Relaxed structures from a DFT study of Si(OEt)4 adsorbed on a free sheet of graphene

They can include metastable forms and reference structures, such as a clean host or a free molecule. Learned potentials proposed many of the starting structures, and made any amorphous part.

A slab (C58H20O4Si), relaxed in r2SCAN+rVV10 with the first atom held:
83
Lattice="12.2736 0 0 -6.1368 10.6293 0 0 0 24" pbc="T T F"
C 0 0 5.001
C 2.454 0 5.013
C 4.908 0 5.026
C 7.363 0 5.029
C 9.818 0 5.02
C 0 1.417 5.002
C 2.454 1.417 5.013
C 4.909 1.417 5.029
C 7.364 1.417 5.027
C 9.818 1.417 5.017
C -1.228 2.126 5.009
C 1.227 2.126 5.006
C 3.681 2.126 5.024
C 6.136 2.126 5.028
C 8.591 2.126 5.018
C -1.228 3.543 5.011
C 1.227 3.543 5.016
C 3.682 3.543 5.027
C 6.136 3.543 5.021
C 8.591 3.543 5.007
C -2.455 4.253 5.006
C -0.001 4.252 5.016
C 2.454 4.252 5.024
C 4.909 4.252 5.025
C 7.364 4.253 5.008
C -2.456 5.67 5.009
C -0.001 5.67 5.018
C 2.454 5.669 5.027
C 4.91 5.67 5.023
C 7.364 5.67 5.005
C -3.683 6.378 5.006
C -1.229 6.378 5.015
C 1.227 6.378 5.021
C 3.682 6.378 5.028
C 6.137 6.378 5.014
C -3.683 7.794 5.012
C -1.229 7.795 5.015
C 1.227 7.795 5.021
C 3.682 7.795 5.026
C 6.137 7.795 5.015
C -4.91 8.503 5.011
C -2.457 8.503 5.015
C -0.001 8.503 5.019
C 2.454 8.503 5.027
C 4.91 8.503 5.019
C -4.91 9.92 5.006
C -2.456 9.92 5.019
C -0.001 9.921 5.027
C 2.454 9.921 5.027
C 4.909 9.921 5.013
H 1.236 1.067 7.594
H 8.749 4.449 7.637
H 0.113 7.113 7.634
H -1.431 9.111 7.553
H 6.109 9.508 7.633
H 6.297 5.051 7.702
O 7.392 6.728 7.993
O -4.231 9.272 8.308
C 7.006 5.428 8.443
O -2.341 7.487 8.444
C -1.321 8.488 8.446
H 0.828 8.546 8.39
C 0.717 0.716 8.487
H -0.274 1.174 8.513
C 0.027 7.808 8.47
C -5.535 9.84 8.465
C 8.191 4.496 8.573
H 7.852 3.488 8.825
Si -3.908 7.75 8.784
H -1.437 9.147 9.315
H 1.278 1.048 9.362
H 8.87 4.837 9.358
H 6.482 5.521 9.399
H 0.16 7.245 9.396
H 6.282 9.474 9.393
O -4.214 7.51 10.37
H -3.261 10.023 10.857
H -2.315 7.713 11.167
C -3.357 7.939 11.424
C -3.529 9.415 11.723
H -4.567 9.63 11.983
H -3.615 7.34 12.3
H -2.895 9.71 12.561

A slab (C58H20O4Si), relaxed in r2SCAN+rVV10 with the first atom held:
83
Lattice="12.2736 0 0 -6.1368 10.6293 0 0 0 24" pbc="T T F"
C 0 0 5.001
C 2.454 -0.001 5.017
C 4.909 -0.001 5.035
C 7.364 0 5.035
C 9.819 0 5.016
C 0 1.417 4.99
C 2.454 1.417 5.018
C 4.909 1.417 5.044
C 7.365 1.417 5.037
C 9.82 1.418 5.005
C -1.227 2.127 4.99
C 1.226 2.126 5.002
C 3.682 2.125 5.037
C 6.137 2.125 5.049
C 8.592 2.126 5.021
C -1.226 3.543 4.992
C 1.226 3.543 5.002
C 3.681 3.542 5.041
C 8.593 3.543 5.028
C -2.453 4.251 5.011
C 0 4.251 4.99
C 2.454 4.251 5.022
C 7.365 4.251 5.048
C -2.453 5.668 5.01
C 0 5.667 4.993
C 2.454 5.668 5.028
C 7.365 5.668 5.045
C -3.681 6.376 5.026
C -1.227 6.376 4.996
C 1.226 6.376 5.013
C 3.681 6.377 5.044
C -3.682 7.794 5.021
C -1.227 7.793 5.008
C 1.227 7.794 5.022
C 3.682 7.794 5.039
C 6.137 7.794 5.037
C -4.909 8.503 5.025
C -2.455 8.503 5.016
C 0 8.503 5.019
C 2.455 8.503 5.032
C 4.909 8.503 5.033
C -4.909 9.92 5.012
C -2.455 9.92 5.024
C 0 9.92 5.032
C 2.455 9.92 5.03
C 4.91 9.92 5.015
C 6.137 3.542 5.055
C 4.909 4.251 5.055
C 4.909 5.668 5.054
C 6.137 6.377 5.05
H 11.085 0.849 7.529
H 1.339 0.672 7.63
H -2.615 7.084 7.613
H -0.085 7.059 7.568
H 8.999 2.102 7.843
H 1.917 4.421 7.843
O -0.78 5.181 7.928
O -0.35 2.65 8.001
H 7.354 2.659 8.159
C -0.598 1.284 8.341
H 8.954 4.564 8.256
C -0.66 6.543 8.343
C 0.7 0.523 8.502
C -2.016 7.191 8.519
C 8.343 2.527 8.605
H -5.639 10.084 8.601
H 3.443 4.557 8.725
H -1.896 8.258 8.725
C 2.366 4.735 8.788
H 2.203 5.808 8.907
Si -0.72 3.918 8.953
C 8.874 3.858 9.092
H 11.072 1.222 9.254
H -0.086 6.601 9.274
H 1.244 0.85 9.39
H 8.261 1.817 9.43
H -2.56 6.741 9.351
O -2.131 3.717 9.737
H 1.991 2.889 9.822
H 8.196 4.293 9.832
C 1.787 3.957 9.954
O 0.381 4.147 10.126
H 2.25 4.269 10.892

A slab (C58H20O4Si), relaxed in r2SCAN+rVV10 with the first atom held:
83
Lattice="12.2736 0 0 -6.1368 10.6293 0 0 0 24" pbc="T T F"
C 0 0 5.001
C 7.365 -0.001 5.018
C 9.82 0 4.994
C -0.001 1.417 4.982
C 2.454 1.416 5.023
C 4.91 1.416 5.038
C 7.365 1.417 5.013
C 9.82 1.417 4.977
C -1.227 2.125 4.967
C 1.226 2.125 4.997
C 3.682 2.125 5.034
C 6.137 2.125 5.028
C 8.593 2.126 4.988
C -1.227 3.542 4.97
C 1.226 3.542 4.996
C 3.682 3.542 5.03
C 6.137 3.542 5.029
C 8.593 3.542 4.988
C -2.454 4.25 4.98
C -0.001 4.25 4.984
C 7.366 4.25 5.015
C 2.454 4.25 5.016
C 4.91 4.25 5.035
C -2.454 5.666 4.999
C 0 5.667 4.998
C 2.455 5.667 5.02
C 4.91 5.668 5.035
C 7.365 5.667 5.026
C -3.681 6.375 5.02
C -1.226 6.375 5.003
C 1.227 6.376 5.012
C 3.682 6.376 5.03
C 6.137 6.376 5.035
C -3.682 7.793 5.033
C -1.227 7.793 5.02
C 1.228 7.793 5.017
C 3.682 7.794 5.025
C 6.137 7.793 5.032
C -4.909 8.502 5.033
C -2.454 8.502 5.034
C 0 8.502 5.021
C 2.455 8.502 5.019
C 4.91 8.502 5.023
C -4.91 9.919 5.024
C -2.454 9.919 5.039
C 0.001 9.919 5.03
C 2.456 9.92 5.01
C 4.91 9.92 5.006
C -3.682 10.628 5.031
C -1.227 10.628 5.038
H 9.052 0.735 7.582
H 2.128 3.123 7.615
H 0.124 7.318 7.616
H 7.513 2.724 7.782
H -2.185 6.317 7.758
H 1.001 0.901 7.893
O -0.424 2.334 7.965
O 9.415 3.371 8.013
O -0.742 4.924 8.238
C 8.695 1.092 8.548
C 0.743 1.75 8.532
C 8.339 2.562 8.481
C -1.426 6.146 8.529
C 1.901 2.725 8.604
Si -1.367 3.473 8.629
C -0.423 7.275 8.558
H -0.93 8.231 8.708
H 7.815 0.508 8.829
H 2.791 2.223 8.99
H 9.475 0.913 9.291
H 1.669 3.568 9.259
H 0.298 7.133 9.365
H 0.506 1.355 9.528
H 8.023 2.925 9.465
H -1.949 6.067 9.492
O -1.483 3.299 10.25
H -0.058 4.702 10.798
C -0.587 3.838 11.217
H 0.164 3.08 11.466
H -2.097 5.007 12.21
C -1.362 4.237 12.452
H -1.89 3.377 12.864
H -0.687 4.629 13.215

The free adsorbate (C8H20O4Si), relaxed in r2SCAN+rVV10:
33
C8H20O4Si
Si -0.302 -0.178 0.023
C 3.528 -0.471 -0.925
C 2.089 -0.108 -1.2
O 1.307 -0.406 -0.043
H 3.618 -1.534 -0.697
H 3.909 0.096 -0.075
H 4.149 -0.25 -1.795
H 1.705 -0.676 -2.056
H 1.993 0.957 -1.436
C -1.767 3.358 -0.976
C -1.885 1.906 -0.578
O -0.575 1.355 -0.442
H -2.757 3.803 -1.09
H -1.219 3.919 -0.218
H -1.234 3.45 -1.924
H -2.421 1.811 0.374
H -2.44 1.338 -1.332
C -0.175 -3.322 -1.294
C -1.359 -2.529 -0.78
O -1.168 -1.127 -0.97
H -0.004 -3.111 -2.35
H 0.73 -3.07 -0.739
H -0.359 -4.393 -1.182
H -2.266 -2.796 -1.326
H -1.533 -2.735 0.281
C -0.288 1.337 3.033
C -0.058 -0.126 2.715
O -0.764 -0.526 1.54
H -1.353 1.538 3.157
H 0.224 1.607 3.959
H 0.093 1.973 2.232
H 1.01 -0.33 2.585
H -0.426 -0.758 3.525
